Relaxed surfaces of SiTa2Co9 (P-3m1)

Miller indices refer to the conventional cell with roughly a = 5.1 Å, c = 6.2 Å. A slab's termination, or an adsorbate's site, needn't be the most stable one. Unless it was free, the lattice is the bulk crystal's, which may come from another functional.

A (0001) slab (18 Co, 2 Si and 4 Ta atoms, net moment 17.8 μB), relaxed in r2SCAN with the first 8 atoms held:
24
Lattice="5.0783 0 0 -2.5392 4.398 0 0 0 25.2698" pbc="T T F"
Ta 2.539 1.466 11.415
Co 0 1.426 11.648
Co -1.304 3.685 11.648
Co 1.304 3.685 11.648
Si 0 0 13.621
Co 2.539 0 13.621
Co -1.27 2.199 13.621
Co 1.27 2.199 13.621
Si 0 0 7.426
Co 2.539 0.03 7.406
Co 1.295 2.184 7.406
Co 3.783 2.184 7.406
Co 1.239 0.716 9.4
Co 3.839 0.716 9.4
Co 2.539 2.967 9.4
Ta 0 2.932 9.687
Co 1.255 0.725 15.618
Co 3.823 0.725 15.618
Co 2.539 2.949 15.618
Ta 0 2.932 15.836
Ta 2.539 1.466 17.613
Co 0 1.427 17.781
Co -1.303 3.685 17.781
Co 1.303 3.685 17.781

A (10-11) slab (54 Co, 6 Si and 12 Ta atoms, net moment 49.5 μB), relaxed in r2SCAN:
72
Lattice="5.0783 0 0 0 15.1562 0 0 0 25.6446" pbc="T T F"
Co 1.29 13.759 7.689
Co 3.788 13.759 7.689
Co 0 0.756 7.92
Co 2.539 8.37 8.049
Ta 2.539 0.976 8.162
Ta 0 8.426 8.208
Co 1.232 3.07 8.722
Co 3.846 3.07 8.722
Co 1.269 10.563 8.656
Co 3.81 10.563 8.656
Co 2.539 5.032 9.111
Co 0 12.48 9.197
Si 0 5.012 9.394
Si 2.539 12.445 9.412
Co 1.232 6.979 9.748
Co 3.846 6.979 9.748
Co 1.328 14.596 9.797
Co 3.751 14.596 9.797
Ta 0 1.507 10.327
Ta 2.539 9.084 10.337
Co 2.539 1.645 10.429
Co 0 9.185 10.423
Co 1.302 3.71 11.065
Co 3.776 3.71 11.065
Co 1.249 11.253 11.07
Co 3.829 11.253 11.07
Co 0 5.805 11.601
Co 2.539 13.346 11.587
Ta 2.539 5.95 11.687
Ta 0 13.488 11.72
Co 1.29 0.432 12.214
Co 3.788 0.432 12.214
Co 1.244 8.014 12.238
Co 3.834 8.014 12.238
Co 0 2.464 12.822
Si 2.539 2.455 12.821
Si 0 10.07 12.824
Co 2.539 10.06 12.823
Co 1.295 4.511 13.406
Co 3.783 4.511 13.406
Co 1.249 12.093 13.431
Co 3.83 12.093 13.431
Ta 2.539 14.193 13.925
Ta 0 6.575 13.958
Co 2.539 6.719 14.044
Co 0 14.335 14.057
Co 1.29 1.272 14.574
Co 3.788 1.272 14.574
Co 1.237 8.815 14.58
Co 3.841 8.815 14.58
Co 2.539 3.34 15.221
Co 0 10.879 15.216
Ta 0 3.441 15.308
Ta 2.539 11.018 15.317
Co 1.212 13.085 15.847
Co 3.867 13.085 15.847
Co 1.307 5.546 15.897
Co 3.771 5.546 15.897
Si 0 0.079 16.233
Si 2.539 7.512 16.25
Co 2.539 0.045 16.448
Co 0 7.493 16.534
Co 1.307 9.455 16.923
Co 3.771 9.455 16.923
Co 1.271 1.962 16.989
Co 3.808 1.962 16.989
Ta 2.539 4.099 17.437
Ta 0 11.549 17.483
Co 0 4.155 17.595
Co 2.539 11.769 17.725
Co 1.249 13.922 17.956
Co 3.829 13.922 17.956

A (10-10) slab (54 Co, 6 Si and 12 Ta atoms, net moment 51.9 μB), relaxed in r2SCAN:
72
Lattice="5.0783 0 0 0 12.3427 0 0 0 28.0939" pbc="T T F"
Co 2.539 0.067 7.603
Si 0 12.238 7.641
Co 1.265 4.382 8.197
Co 3.814 4.382 8.197
Co 1.292 10.384 8.189
Co 3.787 10.384 8.189
Co 0 1.887 8.81
Co 0 8.124 8.817
Ta 2.539 2.325 8.95
Ta 2.539 8.303 8.915
Co 1.254 6.188 9.684
Co 3.824 6.188 9.684
Co 1.32 12.332 9.716
Co 3.758 12.332 9.716
Ta 0 3.944 10.331
Ta 0 10.11 10.351
Co 2.539 10.266 10.391
Co 2.539 4.208 10.495
Co 1.3 1.996 11.104
Co 3.778 1.996 11.104
Co 1.313 8.138 11.125
Co 3.765 8.138 11.125
Co 0 12.334 11.845
Si 2.539 12.324 11.841
Co 0 6.145 11.884
Si 2.539 6.174 11.94
Co 1.299 10.35 12.549
Co 3.779 10.35 12.549
Co 1.289 4.203 12.576
Co 3.789 4.203 12.576
Co 2.539 1.976 13.256
Ta 0 2.207 13.312
Co 2.539 8.146 13.29
Ta 0 8.365 13.321
Co 1.27 12.341 14.012
Co 3.808 12.341 14.012
Co 1.269 6.173 14.082
Co 3.809 6.173 14.082
Ta 2.539 3.964 14.782
Co 0 4.196 14.838
Ta 2.539 10.149 14.773
Co 0 10.368 14.804
Co 1.25 1.968 15.518
Co 3.828 1.968 15.518
Co 1.24 8.164 15.545
Co 3.838 8.164 15.545
Co 2.539 0.026 16.21
Co 2.539 6.18 16.249
Si 0 12.34 16.154
Si 0 6.19 16.253
Co 1.239 4.175 16.99
Co 3.84 4.175 16.99
Co 1.226 10.377 16.969
Co 3.852 10.377 16.969
Co 0 1.963 17.599
Co 0 8.248 17.703
Ta 2.539 8.404 17.743
Ta 2.539 2.228 17.763
Co 1.219 6.182 18.378
Co 3.86 6.182 18.378
Co 1.285 12.326 18.41
Co 3.793 12.326 18.41
Ta 0 3.846 19.144
Ta 0 10.211 19.178
Co 2.539 4.285 19.284
Co 2.539 10.39 19.277
Co 1.274 1.789 19.897
Co 3.804 1.789 19.897
Co 1.247 8.13 19.905
Co 3.831 8.13 19.905
Co 0 6.104 20.491
Si 2.539 6.276 20.453
